Relaxed structures from a DFT study of these cases:
- the reaction MoO2Cl2 → MoO2Cl* + Cl* at a full inhibitor layer of butanethiol (bound by BuSH + OH* → C4H9S* + H2O; 3.3 per nm²), less one molecule per cell, on amorphous HfO2 with 6.7 OH per nm²
- the reaction [C4H9S]* + MoO2Cl2 → Cl* + [C4H9S]MoO2Cl at a full inhibitor layer of butanethiol (bound by BuSH + OH* → C4H9S* + H2O; 3.3 per nm²), less one molecule per cell, on amorphous HfO2 with 6.7 OH per nm²
- MoO2Cl2 adsorbed on a full inhibitor layer of butanethiol (bound by BuSH + OH* → C4H9S* + H2O; 3.3 per nm²), less one molecule per cell, on amorphous HfO2 with 6.7 OH per nm²
- the reaction O-H* + MoO2Cl2 → O-MoO2Cl* + HCl at a full inhibitor layer of butanethiol (bound by BuSH + OH* → C4H9S* + H2O; 3.3 per nm²), less one molecule per cell, on amorphous HfO2 with 6.7 OH per nm²
- the reaction MoO2Cl2 → MoO2Cl* + Cl* at a full inhibitor layer of butanethiol (bound by BuSH + OH* → C4H9S* + H2O; 3.3 per nm²) on amorphous HfO2 with 6.7 OH per nm²
- the reaction [C4H9S]* + MoO2Cl2 → Cl* + [C4H9S]MoO2Cl at a full inhibitor layer of butanethiol (bound by BuSH + OH* → C4H9S* + H2O; 3.3 per nm²) on amorphous HfO2 with 6.7 OH per nm²
- MoO2Cl2 adsorbed on a full inhibitor layer of butanethiol (bound by BuSH + OH* → C4H9S* + H2O; 3.3 per nm²) on amorphous HfO2 with 6.7 OH per nm²
- the reaction O-H* + MoO2Cl2 → O-MoO2Cl* + HCl at a full inhibitor layer of butanethiol (bound by BuSH + OH* → C4H9S* + H2O; 3.3 per nm²) on amorphous HfO2 with 6.7 OH per nm²

They can include metastable forms and reference structures, such as a clean host or a free molecule. Learned potentials proposed many of the starting structures, and made any amorphous part.

A slab (C12H38Hf28O60S3), relaxed in r2SCAN+rVV10 with the first 49 atoms held:
141
Lattice="11.0452 0 0 -0.3012 10.8186 0 0 0 30" pbc="T T F"
H 3.936 6.808 6
O 4.147 7.473 6.655
H 0.503 1.544 7.021
H 2.618 3.776 7.005
O 1.034 0.885 7.479
O 1.971 3.436 7.627
H 6.892 8.544 7.691
O 1.544 9.102 7.87
O 9.528 8.735 8.066
Hf 3.057 7.979 8.209
H 4.377 10.627 8.22
O 2.018 6.307 8.3
O 4.565 9.685 8.312
O 6.901 8.257 8.61
Hf -0.088 9.996 8.559
O 10.165 4.413 8.75
Hf 2.333 1.742 8.914
O 4.261 1.958 8.916
Hf 1.026 4.792 8.981
H 6.879 6.044 8.958
O 9.872 0.572 9.287
O 6.962 5.309 9.578
O 7.571 2.533 9.751
Hf 8.725 8.243 9.782
O 1.72 0.124 9.932
Hf 5.617 9.168 10.042
O 1.548 3.061 10.13
Hf 8.717 4.309 10.109
O 3.958 7.954 10.117
Hf 5.618 2.347 10.356
O 9.403 6.454 10.389
O 10.53 9.066 10.431
O 5.564 0.263 10.567
Hf 8.797 1.012 10.78
O 7.66 9.826 10.836
O 0.983 5.385 10.872
O 5.046 4.194 10.951
O 6.887 7.56 10.973
O 9.74 2.813 11.216
Hf 6.206 5.764 11.69
O 1.466 8.172 11.661
Hf 0.733 10.249 11.7
Hf -0.152 6.857 11.828
Hf 0.517 3.438 11.92
O 7.726 4.499 11.956
O 4.279 2.079 12.061
O 6.846 1.814 12.203
Hf 3.387 7.977 12.179
O 5.192 9.052 12.168
O 9.971 0.19 12.259
O 1.01 1.501 12.362
O 4.18 6.15 12.36
O 10.275 5.033 12.602
O 2.803 10.189 12.593
Hf 5.127 0.313 12.685
Hf 7.374 8.709 12.739
Hf 4.033 3.964 12.807
O 9.395 8.119 12.8
O 2.044 4.129 13.175
O 6.811 6.867 13.404
O 6.664 10.446 13.531
Hf 7.391 3.178 13.588
O 5.783 4.38 13.616
O 0.429 9.903 13.713
O 0.392 6.844 13.904
Hf 10.778 1.073 13.994
O -0.03 3.148 14.238
O 8.844 1.791 14.294
O 3.042 8.076 14.265
O 3.793 2.767 14.544
Hf 10.269 5.131 14.585
O 4.425 0.137 14.656
Hf 10.134 8.606 14.741
O 8.273 4.737 14.823
Hf 2.222 10.08 14.753
O 7.883 8.701 14.923
O 6.468 1.9 15.016
O 1.558 1.18 15.079
Hf 1.924 3.338 15.117
Hf 7.88 0.239 15.152
H 4.864 7.406 15.207
Hf 7.49 6.65 15.28
O 3.284 5.217 15.373
Hf 1.901 6.806 15.397
O 9.578 10.527 15.352
O 9.513 6.832 15.601
O 0.801 5.014 15.849
O 0.92 8.597 15.815
O 5.457 6.982 15.853
Hf 4.658 1.708 15.986
H 6.403 3.566 16.66
O 5.452 3.546 16.815
O 2.977 2.882 16.923
Hf 4.502 5.416 16.958
H 8.218 3.895 17.176
O 2.962 6.987 17.166
S 3.052 10.514 17.253
S 6.76 0.452 17.424
H 1.192 0.707 17.471
H 5.546 9.052 17.585
H 2.623 2.79 17.811
H 10.485 3.108 17.801
S 7.079 5.948 17.755
H 2.953 7.745 17.76
H 9.978 5.541 17.91
H 0.717 9.039 18.02
C 8.115 4.476 18.1
C 1.845 0.184 18.174
H 7.199 9.124 18.209
C 6.23 9.628 18.21
H 9.918 10.657 18.505
C 9.5 4.844 18.607
H 1.26 4.612 18.671
C 10.377 3.606 18.776
H 7.582 3.859 18.827
O 3.963 5.144 18.837
C 0.825 9.809 18.787
H 2.151 0.886 18.956
H 9.571 8.236 19.022
C 0.704 3.949 19.337
C 10.486 10.181 19.313
H 9.87 2.884 19.426
H 1.301 3.048 19.507
H 4.511 4.665 19.462
H 9.41 5.372 19.562
H 4.709 7.835 19.552
H 1.433 9.383 19.594
C 5.683 9.754 19.621
H 4.768 10.355 19.592
C 9.726 8.964 19.824
H 10.877 0.111 20.109
C 5.376 8.388 20.224
H 8.745 9.236 20.22
H 6.399 10.296 20.249
H 0.617 4.456 20.302
H 6.295 7.794 20.275
H 10.279 8.459 20.621
C 4.737 8.489 21.601
H 3.804 9.056 21.556
H 4.507 7.501 22.005
H 5.397 8.996 22.309

A slab (C12H38Hf28O60S3), relaxed in r2SCAN+rVV10 with the first 49 atoms held:
141
Lattice="11.0452 0 0 -0.3012 10.8186 0 0 0 30" pbc="T T F"
H 3.936 6.808 6
O 4.147 7.473 6.655
H 0.503 1.544 7.021
H 2.618 3.776 7.005
O 1.034 0.885 7.479
O 1.971 3.436 7.627
H 6.892 8.544 7.691
O 1.544 9.102 7.87
O 9.528 8.735 8.066
Hf 3.057 7.979 8.209
H 4.377 10.627 8.22
O 2.018 6.307 8.3
O 4.565 9.685 8.312
O 6.901 8.257 8.61
Hf -0.088 9.996 8.559
O 10.165 4.413 8.75
Hf 2.333 1.742 8.914
O 4.261 1.958 8.916
Hf 1.026 4.792 8.981
H 6.879 6.044 8.958
O 9.872 0.572 9.287
O 6.962 5.309 9.578
O 7.571 2.533 9.751
Hf 8.725 8.243 9.782
O 1.72 0.124 9.932
Hf 5.617 9.168 10.042
O 1.548 3.061 10.13
Hf 8.717 4.309 10.109
O 3.958 7.954 10.117
Hf 5.618 2.347 10.356
O 9.403 6.454 10.389
O 10.53 9.066 10.431
O 5.564 0.263 10.567
Hf 8.797 1.012 10.78
O 7.66 9.826 10.836
O 0.983 5.385 10.872
O 5.046 4.194 10.951
O 6.887 7.56 10.973
O 9.74 2.813 11.216
Hf 6.206 5.764 11.69
O 1.466 8.172 11.661
Hf 0.733 10.249 11.7
Hf -0.152 6.857 11.828
Hf 0.517 3.438 11.92
O 7.726 4.499 11.956
O 4.279 2.079 12.061
O 6.846 1.814 12.203
Hf 3.387 7.977 12.179
O 5.192 9.052 12.168
O 9.97 0.191 12.259
O 1.011 1.5 12.362
O 4.178 6.149 12.361
O 10.277 5.031 12.599
O 2.8 10.186 12.592
Hf 5.132 0.314 12.681
Hf 7.375 8.71 12.74
Hf 4.029 3.962 12.802
O 9.392 8.117 12.799
O 2.045 4.137 13.182
O 6.808 6.869 13.404
O 6.662 10.449 13.536
Hf 7.386 3.182 13.593
O 5.778 4.386 13.613
O 0.423 9.896 13.71
O 0.392 6.85 13.904
Hf 10.776 1.074 13.994
O -0.025 3.147 14.243
O 8.841 1.796 14.294
O 3.034 8.066 14.263
O 3.792 2.778 14.544
O 4.42 0.142 14.649
Hf 10.27 5.134 14.581
Hf 10.132 8.608 14.745
Hf 2.217 10.075 14.74
O 8.273 4.74 14.816
O 7.886 8.705 14.921
O 6.463 1.919 15.031
O 1.551 1.163 15.079
Hf 1.924 3.337 15.132
Hf 7.878 0.246 15.155
H 4.881 7.466 15.239
Hf 7.493 6.653 15.278
Hf 1.897 6.809 15.413
O 9.574 10.533 15.351
O 3.268 5.186 15.455
O 9.512 6.833 15.597
O 0.797 5.026 15.842
O 0.913 8.598 15.827
O 5.476 7.025 15.872
Hf 4.644 1.704 15.983
H 6.327 3.575 16.718
O 5.373 3.557 16.847
O 2.912 2.752 16.94
Hf 4.508 5.477 16.997
O 3.008 7.072 17.147
H 8.125 3.813 17.153
S 3.096 10.435 17.215
S 6.747 0.449 17.423
H 10.427 3.063 17.441
H 1.089 0.195 17.58
H 2.421 2.293 17.626
H 3.091 7.931 17.584
H 5.522 9.057 17.586
H 9.946 5.497 17.708
S 7.104 5.925 17.751
C 8.116 4.427 18.062
H 7.178 9.116 18.2
C 6.213 9.626 18.209
C 1.606 10.717 18.242
H 1.156 8.629 18.339
H 9.747 10.367 18.268
C 10.457 3.533 18.436
C 9.555 4.769 18.425
H 9.68 8.615 18.475
H 0.443 3.869 18.585
H 2.122 0.723 18.932
H 7.62 3.86 18.851
O 3.924 5.2 18.852
C 1.268 9.462 19.038
C 9.765 9.566 19.011
H 9.097 2.06 19.295
H 4.297 4.515 19.41
H 9.579 5.255 19.406
H 10.798 1.683 19.517
C 10.077 2.502 19.491
H 4.692 7.838 19.601
H 8.876 9.68 19.634
C 5.679 9.756 19.623
H 4.76 10.353 19.6
H 2.114 9.228 19.693
C -0.014 9.589 19.859
C 5.389 8.393 20.241
H 6.398 10.307 20.24
H 6.308 7.799 20.26
H 10.053 2.956 20.485
H 0.02 10.504 20.462
H -0.048 8.76 20.572
C 4.807 8.503 21.643
H 3.867 9.06 21.634
H 4.605 7.519 22.067
H 5.492 9.026 22.315

A slab (C12Cl2H38Hf28MoO62S3), relaxed in r2SCAN+rVV10 with the first 49 atoms held:
146
Lattice="11.0452 0 0 -0.3012 10.8186 0 0 0 30" pbc="T T F"
H 3.936 6.808 6
O 4.147 7.473 6.655
H 0.503 1.544 7.021
H 2.618 3.776 7.005
O 1.034 0.885 7.479
O 1.971 3.436 7.627
H 6.892 8.544 7.691
O 1.544 9.102 7.87
O 9.528 8.735 8.066
Hf 3.057 7.979 8.209
H 4.377 10.627 8.22
O 2.018 6.307 8.3
O 4.565 9.685 8.312
O 6.901 8.257 8.61
Hf -0.088 9.996 8.559
O 10.165 4.413 8.75
Hf 2.333 1.742 8.914
O 4.261 1.958 8.916
Hf 1.026 4.792 8.981
H 6.879 6.044 8.958
O 9.872 0.572 9.287
O 6.962 5.309 9.578
O 7.571 2.533 9.751
Hf 8.725 8.243 9.782
O 1.72 0.124 9.932
Hf 5.617 9.168 10.042
O 1.548 3.061 10.13
Hf 8.717 4.309 10.109
O 3.958 7.954 10.117
Hf 5.618 2.347 10.356
O 9.403 6.454 10.389
O 10.53 9.066 10.431
O 5.564 0.263 10.567
Hf 8.797 1.012 10.78
O 7.66 9.826 10.836
O 0.983 5.385 10.872
O 5.046 4.194 10.951
O 6.887 7.56 10.973
O 9.74 2.813 11.216
Hf 6.206 5.764 11.69
O 1.466 8.172 11.661
Hf 0.733 10.249 11.7
Hf -0.152 6.857 11.828
Hf 0.517 3.438 11.92
O 7.726 4.499 11.956
O 4.279 2.079 12.061
O 6.846 1.814 12.203
Hf 3.387 7.977 12.179
O 5.192 9.052 12.168
O 9.972 0.192 12.257
O 1.014 1.502 12.366
O 4.17 6.146 12.359
O 10.278 5.032 12.595
O 2.799 10.18 12.593
Hf 5.141 0.318 12.684
Hf 7.371 8.709 12.741
Hf 4.028 3.962 12.797
O 9.39 8.116 12.796
O 2.044 4.159 13.196
O 6.796 6.872 13.405
O 6.662 10.448 13.544
Hf 7.378 3.182 13.6
O 5.775 4.387 13.601
O 0.422 9.901 13.71
O 0.391 6.846 13.904
Hf 10.767 1.068 13.991
O -0.033 3.142 14.224
O 8.83 1.779 14.302
O 3.038 8.066 14.271
O 4.405 0.164 14.639
O 3.781 2.809 14.564
Hf 10.268 5.134 14.576
Hf 10.131 8.602 14.741
Hf 2.22 10.068 14.74
O 8.276 4.743 14.784
O 7.888 8.706 14.919
O 6.439 1.911 15.01
O 1.541 1.17 15.087
Hf 1.907 3.324 15.118
Hf 7.886 0.225 15.172
Hf 7.487 6.643 15.277
H 4.894 7.554 15.268
Hf 1.895 6.805 15.412
O 9.577 10.526 15.357
O 3.306 5.23 15.567
O 9.506 6.827 15.589
O 0.802 5.006 15.834
O 0.909 8.595 15.814
O 5.476 7.091 15.897
Hf 4.659 1.714 15.985
O 5.229 3.632 16.861
O 2.774 2.626 16.991
H 6.175 3.582 17.032
H 8.081 3.731 16.974
Hf 4.502 5.638 17.104
O 2.904 7.084 17.192
S 3.15 10.402 17.214
S 6.766 0.657 17.408
H 2.234 1.921 17.37
H 1.21 0.373 17.647
H 10.289 2.668 17.678
S 7.139 5.839 17.703
H 2.945 7.895 17.716
C 8.005 4.245 17.938
H 9.989 5.1 17.917
H 3.051 3.656 18.057
H 0.91 8.76 18.166
C 1.692 10.747 18.276
H 5.626 9.468 18.438
C 9.385 4.425 18.535
O 3.343 4.506 18.54
H 7.39 3.652 18.619
C 10.09 3.081 18.679
C 6.269 10.281 18.78
C 1.128 9.5 18.94
H 2.309 0.651 19.035
H 0.995 3.946 18.991
H 7.256 9.876 19.012
H 10.196 10.334 19.042
H 9.419 2.365 19.167
H 9.943 7.876 19.409
H 0.873 2.269 19.546
C 0.336 3.214 19.464
H 9.291 4.901 19.517
Cl 4.605 6.731 19.555
H 1.877 9.068 19.615
H 5.017 0.649 19.66
C -0.157 9.804 19.709
C 5.962 0.188 19.97
C 10.225 8.537 20.233
H 6.618 1.013 20.269
O 5.704 3.868 20.311
Mo 4.066 4.252 20.351
O 3.289 2.758 20.516
H 0.14 3.561 20.482
H 0.06 10.49 20.536
H 9.322 8.762 20.804
H 4.74 9.272 20.846
H -0.143 7.982 20.887
C 5.404 10.084 21.156
H 6.343 9.608 21.461
H 4.148 0.483 22.044
C 5.096 0.02 22.33
Cl 3.51 5.255 22.317
H 5.759 0.819 22.671
H 4.606 10.175 23.175

A slab (C12Cl2H38Hf28MoO62S3), relaxed in r2SCAN+rVV10 with the first 49 atoms held:
146
Lattice="11.0452 0 0 -0.3012 10.8186 0 0 0 30" pbc="T T F"
H 3.936 6.808 6
O 4.147 7.473 6.655
H 0.503 1.544 7.021
H 2.618 3.776 7.005
O 1.034 0.885 7.479
O 1.971 3.436 7.627
H 6.892 8.544 7.691
O 1.544 9.102 7.87
O 9.528 8.735 8.066
Hf 3.057 7.979 8.209
H 4.377 10.627 8.22
O 2.018 6.307 8.3
O 4.565 9.685 8.312
O 6.901 8.257 8.61
Hf -0.088 9.996 8.559
O 10.165 4.413 8.75
Hf 2.333 1.742 8.914
O 4.261 1.958 8.916
Hf 1.026 4.792 8.981
H 6.879 6.044 8.958
O 9.872 0.572 9.287
O 6.962 5.309 9.578
O 7.571 2.533 9.751
Hf 8.725 8.243 9.782
O 1.72 0.124 9.932
Hf 5.617 9.168 10.042
O 1.548 3.061 10.13
Hf 8.717 4.309 10.109
O 3.958 7.954 10.117
Hf 5.618 2.347 10.356
O 9.403 6.454 10.389
O 10.53 9.066 10.431
O 5.564 0.263 10.567
Hf 8.797 1.012 10.78
O 7.66 9.826 10.836
O 0.983 5.385 10.872
O 5.046 4.194 10.951
O 6.887 7.56 10.973
O 9.74 2.813 11.216
Hf 6.206 5.764 11.69
O 1.466 8.172 11.661
Hf 0.733 10.249 11.7
Hf -0.152 6.857 11.828
Hf 0.517 3.438 11.92
O 7.726 4.499 11.956
O 4.279 2.079 12.061
O 6.846 1.814 12.203
Hf 3.387 7.977 12.179
O 5.192 9.052 12.168
O 9.968 0.187 12.256
O 1.013 1.497 12.358
O 4.17 6.147 12.353
O 10.279 5.037 12.596
O 2.8 10.173 12.593
Hf 5.141 0.316 12.68
Hf 7.372 8.71 12.744
Hf 4.034 3.966 12.794
O 9.392 8.11 12.802
O 2.051 4.152 13.181
O 6.783 6.879 13.407
O 6.657 10.449 13.547
Hf 7.378 3.184 13.604
O 5.778 4.394 13.602
O 0.419 9.894 13.707
O 0.402 6.847 13.915
Hf 10.76 1.063 13.983
O -0.036 3.137 14.202
O 8.828 1.782 14.299
O 3.036 8.059 14.287
O 4.401 0.173 14.634
O 3.796 2.825 14.57
Hf 10.273 5.135 14.576
Hf 2.218 10.06 14.735
O 8.28 4.743 14.777
Hf 10.138 8.601 14.752
O 7.89 8.707 14.92
O 6.438 1.927 15.032
O 1.54 1.167 15.065
Hf 1.901 3.309 15.092
Hf 7.887 0.227 15.171
Hf 7.493 6.643 15.275
H 4.895 7.512 15.28
Hf 1.892 6.803 15.441
O 9.578 10.528 15.354
O 3.338 5.275 15.561
O 9.51 6.823 15.588
O 0.825 4.988 15.807
O 0.915 8.605 15.825
O 5.477 7.081 15.931
Hf 4.647 1.707 15.985
O 2.745 2.623 16.954
O 5.23 3.594 16.953
H 6.182 3.554 17.106
H 8.082 3.65 17.127
Hf 4.538 5.581 17.12
S 3.125 10.394 17.207
H 2.212 1.907 17.319
O 2.841 7.089 17.315
S 6.75 0.598 17.397
H 1.221 0.49 17.569
H 3.01 8.012 17.584
S 7.192 5.84 17.681
H 2.787 3.799 17.965
C 8.205 4.336 17.973
H 9.247 4.676 17.966
H 8.249 9.046 17.972
H 5.805 9.254 18.248
C 1.625 10.752 18.197
O 3.115 4.649 18.389
H 1.146 9.79 18.387
C 6.457 10.049 18.613
H 10.684 1.606 18.727
O 0.583 5.76 18.697
C 7.869 9.55 18.871
H 8.535 10.402 19.053
H 2.84 1.548 19.318
H 8.362 2.703 19.32
H 6.786 3.464 19.345
C 7.861 3.678 19.3
H 0.659 2.913 19.357
H 9.649 7.458 19.363
C 2.26 0.636 19.507
Mo 2.064 5.926 19.499
Cl 4.637 6.629 19.533
H 6.01 10.456 19.522
C 0.107 2.009 19.631
H 7.22 7.779 19.901
C 7.934 8.592 20.055
H 2.609 10.797 20.089
C 9.336 8.034 20.239
C 1.014 0.992 20.315
H 10.35 2.321 20.3
Cl 1.851 8.075 20.317
H 9.348 4.716 20.446
H 10.061 8.837 20.382
H 0.452 0.078 20.534
C 8.274 4.5 20.511
H 7.764 5.468 20.48
O 1.904 5.014 20.898
H 7.615 9.121 20.96
H 9.402 7.375 21.106
H 1.335 1.395 21.279
C 7.955 3.793 21.82
H 8.463 2.828 21.883
H 6.882 3.609 21.912
H 8.265 4.388 22.68

A slab (C12H38Hf28O60S3), relaxed in r2SCAN+rVV10 with the first 49 atoms held:
141
Lattice="11.0452 0 0 -0.3012 10.8186 0 0 0 30" pbc="T T F"
H 3.936 6.808 6
O 4.147 7.473 6.655
H 0.503 1.544 7.021
H 2.618 3.776 7.005
O 1.034 0.885 7.479
O 1.971 3.436 7.627
H 6.892 8.544 7.691
O 1.544 9.102 7.87
O 9.528 8.735 8.066
Hf 3.057 7.979 8.209
H 4.377 10.627 8.22
O 2.018 6.307 8.3
O 4.565 9.685 8.312
O 6.901 8.257 8.61
Hf -0.088 9.996 8.559
O 10.165 4.413 8.75
Hf 2.333 1.742 8.914
O 4.261 1.958 8.916
Hf 1.026 4.792 8.981
H 6.879 6.044 8.958
O 9.872 0.572 9.287
O 6.962 5.309 9.578
O 7.571 2.533 9.751
Hf 8.725 8.243 9.782
O 1.72 0.124 9.932
Hf 5.617 9.168 10.042
O 1.548 3.061 10.13
Hf 8.717 4.309 10.109
O 3.958 7.954 10.117
Hf 5.618 2.347 10.356
O 9.403 6.454 10.389
O 10.53 9.066 10.431
O 5.564 0.263 10.567
Hf 8.797 1.012 10.78
O 7.66 9.826 10.836
O 0.983 5.385 10.872
O 5.046 4.194 10.951
O 6.887 7.56 10.973
O 9.74 2.813 11.216
Hf 6.206 5.764 11.69
O 1.466 8.172 11.661
Hf 0.733 10.249 11.7
Hf -0.152 6.857 11.828
Hf 0.517 3.438 11.92
O 7.726 4.499 11.956
O 4.279 2.079 12.061
O 6.846 1.814 12.203
Hf 3.387 7.977 12.179
O 5.192 9.052 12.168
O 9.974 0.19 12.258
O 1.008 1.503 12.361
O 4.181 6.153 12.359
O 10.28 5.034 12.617
O 2.803 10.184 12.591
Hf 5.139 0.319 12.683
Hf 7.381 8.715 12.735
Hf 4.022 3.963 12.799
O 9.4 8.12 12.796
O 2.035 4.134 13.179
O 6.835 6.866 13.396
O 6.665 10.447 13.537
Hf 7.38 3.182 13.593
O 5.775 4.39 13.608
O 0.429 9.896 13.712
O 0.388 6.852 13.916
Hf 10.785 1.074 13.994
O 8.842 1.792 14.276
O -0.027 3.144 14.268
O 3.03 8.066 14.268
O 3.784 2.774 14.523
O 4.422 0.158 14.638
Hf 10.269 5.127 14.602
Hf 10.134 8.609 14.745
Hf 2.232 10.088 14.74
O 8.267 4.736 14.843
O 7.898 8.707 14.914
O 6.448 1.907 15.01
O 1.582 1.166 15.062
Hf 1.931 3.334 15.138
H 4.866 7.493 15.124
Hf 7.894 0.252 15.153
Hf 7.49 6.658 15.275
O 3.274 5.218 15.391
Hf 1.875 6.835 15.422
O 9.584 10.537 15.35
O 9.507 6.833 15.612
O 5.447 7.063 15.778
O 0.908 8.607 15.839
O 0.809 5.031 15.863
Hf 4.626 1.719 15.982
H 6.338 3.6 16.627
O 5.382 3.617 16.754
O 2.885 2.705 16.934
Hf 4.497 5.517 16.901
O 3.017 7.106 17.177
S 3.124 10.419 17.231
H 1.323 0.689 17.388
S 6.834 0.685 17.411
H 3.168 8.035 17.432
H 8.181 4.02 17.648
H 3.038 3.312 17.688
H 8.224 9.012 17.678
S 6.957 6.1 17.776
C 1.854 0.026 18.068
H 0.988 9.913 18.142
H 10.711 1.828 18.255
C 7.909 4.69 18.469
H 5.971 9.449 18.543
H 8.891 10.387 18.544
O 3.622 4.797 18.554
C 8.14 9.59 18.606
H 9.749 7.35 18.667
C 6.749 10.203 18.68
H 8.835 5.118 18.861
H 2.962 5.307 19.028
H 0.627 3.058 19.078
H 6.217 3.545 19.134
C -0.017 2.189 19.237
H 2.698 1.544 19.328
C 2.043 0.673 19.427
H 10.609 8.647 19.493
C 7.143 3.948 19.554
C 9.776 7.944 19.586
H 6.586 10.69 19.644
H 10.131 2.526 19.761
H 7.749 3.082 19.848
C 8.457 8.679 19.786
H 7.647 7.953 19.911
C 0.708 1.109 20.037
H 0.055 0.235 20.145
H 2.245 10.793 20.102
H 9.997 7.275 20.42
H 6.265 5.679 20.472
H 8.492 9.275 20.706
C 6.817 4.786 20.782
H 0.892 1.478 21.05
H 7.747 5.138 21.246
H 5.04 3.693 21.335
C 5.986 4.002 21.788
H 6.509 3.099 22.114
H 5.757 4.594 22.675

A slab (C12H38Hf28O60S3), relaxed in r2SCAN+rVV10 with the first 49 atoms held:
141
Lattice="11.0452 0 0 -0.3012 10.8186 0 0 0 30" pbc="T T F"
H 3.936 6.808 6
O 4.147 7.473 6.655
H 0.503 1.544 7.021
H 2.618 3.776 7.005
O 1.034 0.885 7.479
O 1.971 3.436 7.627
H 6.892 8.544 7.691
O 1.544 9.102 7.87
O 9.528 8.735 8.066
Hf 3.057 7.979 8.209
H 4.377 10.627 8.22
O 2.018 6.307 8.3
O 4.565 9.685 8.312
O 6.901 8.257 8.61
Hf -0.088 9.996 8.559
O 10.165 4.413 8.75
Hf 2.333 1.742 8.914
O 4.261 1.958 8.916
Hf 1.026 4.792 8.981
H 6.879 6.044 8.958
O 9.872 0.572 9.287
O 6.962 5.309 9.578
O 7.571 2.533 9.751
Hf 8.725 8.243 9.782
O 1.72 0.124 9.932
Hf 5.617 9.168 10.042
O 1.548 3.061 10.13
Hf 8.717 4.309 10.109
O 3.958 7.954 10.117
Hf 5.618 2.347 10.356
O 9.403 6.454 10.389
O 10.53 9.066 10.431
O 5.564 0.263 10.567
Hf 8.797 1.012 10.78
O 7.66 9.826 10.836
O 0.983 5.385 10.872
O 5.046 4.194 10.951
O 6.887 7.56 10.973
O 9.74 2.813 11.216
Hf 6.206 5.764 11.69
O 1.466 8.172 11.661
Hf 0.733 10.249 11.7
Hf -0.152 6.857 11.828
Hf 0.517 3.438 11.92
O 7.726 4.499 11.956
O 4.279 2.079 12.061
O 6.846 1.814 12.203
Hf 3.387 7.977 12.179
O 5.192 9.052 12.168
O 9.969 0.19 12.26
O 1.006 1.501 12.361
O 4.178 6.151 12.358
O 10.279 5.031 12.61
O 2.801 10.187 12.588
Hf 5.13 0.316 12.683
Hf 7.376 8.714 12.735
Hf 4.024 3.962 12.804
O 9.397 8.118 12.796
O 2.037 4.131 13.183
O 6.821 6.869 13.4
O 6.663 10.448 13.534
Hf 7.381 3.183 13.596
O 5.776 4.391 13.614
O 0.426 9.9 13.71
O 0.396 6.845 13.906
Hf 10.779 1.074 13.995
O 8.841 1.794 14.284
O -0.027 3.142 14.267
O 3.041 8.071 14.264
O 3.788 2.762 14.526
O 4.423 0.145 14.645
Hf 10.278 5.126 14.593
Hf 10.134 8.609 14.738
Hf 2.224 10.085 14.744
O 8.275 4.742 14.824
O 7.896 8.707 14.913
O 6.46 1.913 15.027
O 1.574 1.164 15.065
Hf 1.937 3.32 15.142
Hf 7.882 0.25 15.151
H 4.887 7.546 15.192
Hf 7.496 6.665 15.273
O 3.299 5.215 15.392
Hf 1.895 6.822 15.406
O 9.579 10.533 15.352
O 9.516 6.834 15.603
O 5.471 7.097 15.83
O 0.915 8.597 15.816
O 0.821 5.027 15.855
Hf 4.632 1.705 15.992
H 6.331 3.572 16.687
O 5.373 3.59 16.781
O 2.886 2.707 16.94
Hf 4.521 5.509 16.908
H 8.078 3.884 17.203
O 3.008 7.093 17.164
S 3.09 10.436 17.236
S 6.766 0.519 17.414
H 1.238 0.628 17.476
H 3.117 8.008 17.479
H 3.04 3.299 17.703
H 10.266 2.98 17.836
S 7.036 5.989 17.756
H 9.895 5.451 17.929
H 5.613 9.145 17.871
C 7.992 4.471 18.125
H 0.727 8.973 18.089
C 1.896 0.112 18.178
H 7.309 9.298 18.357
C 6.332 9.787 18.38
H 1.082 4.458 18.586
O 3.685 4.822 18.576
C 9.389 4.779 18.632
H 9.979 10.634 18.605
C 10.21 3.505 18.801
C 0.882 9.759 18.832
H 2.225 0.841 18.922
H 7.419 3.891 18.851
H 3.07 5.336 19.103
H 4.836 7.5 19.221
C 0.569 3.807 19.298
H 9.602 8.247 19.253
H 1.165 2.9 19.409
C 10.576 10.181 19.406
H 9.698 2.821 19.487
H 9.324 5.316 19.585
H 1.507 9.336 19.628
C 5.909 10.083 19.81
H 4.954 10.621 19.79
C 9.818 9.007 20.011
H 11.023 0.144 20.161
C 4.64 7.906 20.215
H 3.689 8.445 20.174
H 0.54 4.315 20.266
H 6.643 10.76 20.26
H 8.868 9.324 20.446
H 6.715 8.265 20.648
C 5.772 8.822 20.662
H 10.401 8.526 20.801
H 4.527 7.055 20.889
H 5.606 9.124 21.701
